Relaxed surfaces of PtRu2Ga4 (I4/mmm)

Miller indices refer to the conventional cell with roughly a = 3.1 Å, c = 20.8 Å. A slab's termination, or an adsorbate's site, needn't be the most stable one. Unless it was free, the lattice is the bulk crystal's, which may come from another functional.

A (001) slab (8 Ga, 2 Pt and 4 Ru atoms), relaxed in r2SCAN:
14
Lattice="3.1279 0 0 0 3.1279 0 0 0 32.9914" pbc="T T F"
Ga 0 0 7.276
Ru 1.564 1.564 8.515
Ga 0 0 9.983
Pt 1.564 1.564 11.49
Ga 0 0 13.015
Ru 1.564 1.564 14.439
Ga 0 0 15.76
Ga 1.564 1.564 17.232
Ru 0 0 18.552
Ga 1.564 1.564 19.976
Pt 0 0 21.501
Ga 1.564 1.564 23.009
Ru 0 0 24.476
Ga 1.564 1.564 25.715

A (107) slab (20 Ga, 5 Pt and 10 Ru atoms), relaxed in r2SCAN:
35
Lattice="3.1279 0 0 -1.564 14.8451 0 0 0 23.0148" pbc="T T F"
Ga 0 13.949 6.895
Ga 0 5.757 7.035
Ga 0 1.862 7.135
Ru 1.564 3.797 7.421
Ga 0 9.893 7.352
Ru 1.564 12.014 7.375
Pt 1.564 7.733 7.581
Ru 1.564 1.255 9.112
Ga 1.564 14.06 9.155
Ga 0 11.872 9.328
Ga 0 3.455 9.361
Ru 1.564 9.849 9.578
Pt 1.564 5.589 9.723
Ga 0 7.719 9.659
Ga 0 1.086 11.195
Ru 0 13.822 11.217
Ga 1.564 11.798 11.44
Pt 1.564 3.311 11.507
Ga 0 9.669 11.574
Ga 0 5.537 11.819
Ru 1.564 7.646 11.798
Pt 1.564 1.034 13.292
Ru 0 11.619 13.437
Ga 1.564 13.749 13.356
Ga 0 3.167 13.654
Ga 1.564 9.596 13.686
Ru 1.564 5.368 13.903
Ga 0 7.408 13.859
Pt 0 13.735 15.434
Ru 1.564 2.826 15.593
Ru 0 9.453 15.639
Ga 1.564 11.575 15.662
Ga 0 4.761 15.88
Ga 0 0.865 15.98
Ga 1.564 7.519 16.12

A (105) slab (20 Ga, 5 Pt and 10 Ru atoms), relaxed in r2SCAN:
35
Lattice="3.1279 0 0 -1.564 12.7151 0 0 0 26.4298" pbc="T T F"
Ga 0 10.981 7.081
Ru 1.564 9.081 7.713
Ga 0 6.985 7.989
Ga 0 2.738 8.381
Pt 1.564 4.846 8.53
Ru 1.564 0.792 8.978
Ga 1.564 11.527 9.187
Ga 0 9.314 9.644
Ru 1.564 7.329 10.178
Ga 0 5.197 10.536
Ga 0 0.905 10.975
Pt 1.563 3.029 10.953
Ru 0 11.513 11.318
Ga 1.564 9.531 11.764
Ga 0 7.418 12.163
Ru 1.564 5.43 12.623
Ga 0 3.345 13.034
Pt 1.564 1.173 13.215
Ga 1.564 11.715 13.396
Ru 0 9.631 13.806
Ga 1.564 7.643 14.267
Ga 0 5.529 14.665
Ru 1.564 3.548 15.112
Ga 0 1.441 15.454
Pt 0.001 12.031 15.477
Ga 1.564 9.864 15.894
Ru 0 7.732 16.252
Ga 1.564 5.747 16.785
Ga 0 3.534 17.242
Ru 1.564 1.554 17.452
Pt 0 10.215 17.9
Ga 1.564 12.323 18.048
Ga 1.564 8.076 18.441
Ru 0 5.98 18.717
Ga 1.564 4.08 19.349
